Relaxed crystal structures

KNaSe3 (Cmc21), relaxed in r2SCAN:
{"group": "Cmc2_1", "cell": {"a": 7.583, "b": 9.362, "c": 8.276}, "sites": [["K", "4a", 0, 0.0813, 0], ["Na", "4a", 0, 0.4182, 0.2972], ["Se", "4a", 0, 0.2835, 0.6463], ["Se", "8b", 0.2481, 0.3278, 0.8166]]}

KSb2Se4 (P-1), relaxed in r2SCAN:
{"group": "P-1", "cell": {"a": 6.923, "b": 6.914, "c": 9.473, "alpha": 79.97, "beta": 83.74, "gamma": 76.76}, "sites": [["K", "2i", 0.205, 0.181, 0.0721], ["Sb", "2i", 0.1499, 0.1883, 0.5505], ["Sb", "2i", 0.4104, 0.6036, 0.6697], ["Se", "2i", 0.0839, 0.4782, 0.7364], ["Se", "2i", 0.2075, 0.8544, 0.3832], ["Se", "2i", 0.3041, 0.9375, 0.7757], ["Se", "2i", 0.4058, 0.5864, 0.0931]]}

KTlSe3 (Cmc21), relaxed in r2SCAN:
{"group": "Cmc2_1", "cell": {"a": 7.616, "b": 10.475, "c": 7.598}, "sites": [["K", "4a", 0, 0.0961, 0], ["Tl", "4a", 0, 0.4203, 0.1956], ["Se", "4a", 0, 0.215, 0.5628], ["Se", "8b", 0.2427, 0.1605, 0.3765]]}

KTlSe3 (P21/c), relaxed in r2SCAN:
{"group": "P2_1/c", "cell": {"a": 6.192, "b": 13.463, "c": 7.928, "beta": 96.03}, "sites": [["K", "4e", 0.6997, -0.0302, 0.8013], ["Tl", "4e", -0.0029, 0.2276, 0.4182], ["Se", "4e", -0.199, 0.1574, 0.1274], ["Se", "4e", 0.3461, 0.1643, 0.8337], ["Se", "4e", 0.163, 0.0726, 0.6063]]}

CsTlSe2 (I4/mcm), relaxed in r2SCAN:
{"group": "I4/mcm", "cell": {"a": 8.707, "c": 7.356}, "sites": [["Cs", "4a", 0, 0, 0.25], ["Tl", "4b", 0, 0.5, 0.25], ["Se", "8h", 0.1611, 0.6611, 0]]}

CsTlSe2 (C2/c), relaxed in r2SCAN:
{"group": "C2/c", "cell": {"a": 8.711, "b": 11.972, "c": 6.975, "beta": 119.55}, "sites": [["Cs", "4e", 0, 0.3679, 0.25], ["Tl", "4e", 0, -0.0114, 0.25], ["Se", "8f", 0.196, 0.1163, 0.1339]]}

K2HgGeSe4 (I-42m), relaxed in r2SCAN:
{"group": "I-42m", "cell": {"a": 8.048, "c": 6.924}, "sites": [["K", "4c", 0, 0.5, 0], ["Hg", "2a", 0, 0, 0], ["Ge", "2b", 0, 0, 0.5], ["Se", "8i", 0.1641, 0.1641, 0.2858]]}

KTlSiSe3 (C2/m), relaxed in r2SCAN:
{"group": "C2/m", "cell": {"a": 13.269, "b": 6.939, "c": 9.623, "beta": 123.39}, "sites": [["K", "4i", 0.1955, 0, 0.821], ["Tl", "4i", 0.3943, 0, 0.6015], ["Si", "4i", 0.1138, 0, 0.1814], ["Se", "4g", 0, 0.2496, 0], ["Se", "4i", 0.1082, 0, 0.4089], ["Se", "4i", 0.2996, 0, 0.23]]}
